Relaxed structures: F-43m BeTe(100) on Fm-3m BaO(100)

2 cells of BeTe(100) on 2 of BaO(100), with [001] along [001]; the film is strained by −2.3% and −2.3% in the plane and +2.0% along its normal. The learned potential PET-MAD placed the film on the substrate, for up to three pairs of terminations. DFT then relaxed up to 6 Å on each side of the interface, with the rest of the substrate held and the rest of the film rigid, and the same atoms of each slab alone.

The interface (14 Ba, 14 Be, 14 O and 14 Te atoms), relaxed in r2SCAN+rVV10:
56
Lattice="3.9007 3.9007 0 -3.9007 3.9007 0 0 0 50.4" pbc="T T F"
Ba -0.001 3.9 6.716
Ba 3.9 3.9 6.716
O -1.955 5.843 6.854
O 1.946 5.843 6.854
Ba -1.947 1.954 9.446
Ba 1.953 1.954 9.446
O -0.007 3.905 9.388
O 3.893 3.905 9.388
Ba 0 0 12.226
O -1.95 1.95 12.226
O 1.95 1.95 12.226
Ba 0 3.901 12.226
O 0 0 14.984
Ba -1.95 1.95 14.984
Ba 1.95 1.95 14.984
O 0 3.901 14.984
Ba 0 0 17.742
O -1.95 1.95 17.742
O 1.95 1.95 17.742
Ba 0 3.901 17.742
Ba 1.936 1.95 20.486
O -0.037 3.84 20.548
Ba 1.929 5.852 20.5
O -0.03 0.053 20.551
O -1.652 5.848 22.926
Ba 3.861 3.878 23.35
Ba -0.041 3.923 23.352
O 1.949 5.849 23.6
Be 1.927 5.849 25.106
Te 1.894 3.813 26.336
Te -2.006 3.983 26.337
Be -0.056 3.902 27.796
Be 3.844 3.895 27.795
Te -0.054 1.947 29.219
Te -0.059 5.85 29.224
Be 1.892 1.948 30.654
Be 1.895 5.848 30.653
Te -2.008 3.898 32.085
Te 1.892 3.898 32.085
Be -0.058 3.898 33.524
Be 3.843 3.898 33.524
Te -0.058 1.948 34.963
Te -0.058 5.848 34.963
Be 1.892 1.947 36.402
Be 1.892 5.848 36.402
Te -2.008 3.898 37.841
Te 1.892 3.898 37.841
Be -0.058 3.898 39.28
Be 3.843 3.898 39.28
Te -0.059 1.96 40.686
Te -0.056 5.82 40.746
Be -1.942 1.999 42.238
Be 1.825 2.001 42.236
Be -0.061 4.32 42.917
Te -2.154 3.95 43.689
Te 2.035 3.95 43.691

The strained slab of F-43m BeTe(100) alone (14 Be and 14 Te atoms), relaxed in r2SCAN+rVV10:
28
Lattice="3.9007 3.9007 0 -3.9007 3.9007 0 0 0 30.72" pbc="T T F"
Te 1.945 3.738 6.638
Te -1.956 4.05 6.638
Be -1.575 1.943 7.294
Be -0.009 3.953 8.109
Be -0.009 7.737 8.109
Te -0.072 1.944 9.596
Te -0.04 5.845 9.634
Be 1.915 1.943 11.043
Be 1.891 5.844 11.052
Te -2.016 3.894 12.477
Te 1.885 3.894 12.477
Be -0.065 3.894 13.916
Be 3.835 3.894 13.916
Te -0.065 1.943 15.355
Te -0.065 5.844 15.355
Be 1.885 1.943 16.794
Be 1.885 5.844 16.794
Te -2.016 3.894 18.233
Te 1.885 3.894 18.233
Be -0.065 3.894 19.672
Be 3.835 3.894 19.672
Te -0.067 1.956 21.079
Te -0.064 5.816 21.139
Be -1.95 1.995 22.63
Be 1.818 1.997 22.629
Be -0.068 4.316 23.309
Te -2.162 3.946 24.082
Te 2.028 3.946 24.084

The interface (14 Ba, 14 Be, 14 O and 14 Te atoms), relaxed in r2SCAN+rVV10:
56
Lattice="3.9007 3.9007 0 -3.9007 3.9007 0 0 0 53.76" pbc="T T F"
Ba -0.001 3.9 6.905
Ba 3.9 3.9 6.905
O -1.955 5.843 7.043
O 1.946 5.843 7.043
Ba -1.947 1.954 9.635
Ba 1.953 1.954 9.635
O -0.007 3.905 9.576
O 3.893 3.905 9.576
Ba 0 0 12.415
O -1.95 1.95 12.415
O 1.95 1.95 12.415
Ba 0 3.901 12.415
O 0 0 15.173
Ba -1.95 1.95 15.173
Ba 1.95 1.95 15.173
O 0 3.901 15.173
Ba 0 0 17.931
O -1.95 1.95 17.931
O 1.95 1.95 17.931
Ba 0 3.901 17.931
Ba -1.949 1.952 20.725
Ba 1.952 1.952 20.701
O -3.899 3.901 20.796
O 0.001 3.902 20.796
O -1.949 1.949 23.295
O -1.951 5.849 23.282
Ba 0.001 0.001 23.484
Ba 0.002 3.902 23.484
Te -1.956 5.842 26.209
Be 0.611 1.931 28.093
Be -0.626 5.832 28.095
Te -0.008 3.881 29.344
Te -0.008 7.783 29.344
Be -1.959 3.842 30.799
Be 1.942 3.918 30.799
Te -1.958 5.83 32.213
Te 1.942 5.831 32.252
Be -0.008 1.931 33.664
Be -0.008 5.831 33.664
Te -0.008 3.881 35.103
Te -0.008 7.782 35.103
Be -1.958 3.881 36.542
Be 1.942 3.881 36.542
Te -1.958 5.831 37.981
Te 1.942 5.831 37.981
Be -0.008 1.931 39.42
Be -0.008 5.831 39.42
Te -0.008 3.881 40.859
Te -0.008 7.782 40.859
Be -1.93 3.881 42.292
Be 1.912 3.882 42.291
Te -1.96 5.832 43.741
Te 1.941 5.831 43.745
Be -0.009 1.399 45.032
Be -0.013 6.359 45.03
Te -0.017 7.778 46.806

The strained slab of F-43m BeTe(100) alone (14 Be and 14 Te atoms), relaxed in r2SCAN+rVV10:
28
Lattice="3.9007 3.9007 0 -3.9007 3.9007 0 0 0 33.6" pbc="T T F"
Te -1.962 5.824 6.531
Be 0.504 1.925 8.295
Be -0.528 5.826 8.296
Te -0.012 3.875 9.605
Te -0.012 7.776 9.605
Be -1.962 3.848 11.059
Be 1.938 3.901 11.06
Te -1.963 5.824 12.473
Te 1.938 5.825 12.498
Be -0.012 1.923 13.915
Be -0.013 5.824 13.915
Te -0.013 3.873 15.354
Te -0.013 7.774 15.354
Be -1.963 3.873 16.793
Be 1.938 3.873 16.793
Te -1.963 5.824 18.232
Te 1.938 5.824 18.232
Be -0.012 1.923 19.671
Be -0.013 5.824 19.671
Te -0.013 3.873 21.11
Te -0.013 7.774 21.11
Be -1.934 3.873 22.543
Be 1.908 3.874 22.543
Te -1.964 5.825 23.992
Te 1.937 5.823 23.996
Be -0.013 1.391 25.283
Be -0.017 6.351 25.282
Te -0.021 7.77 27.058
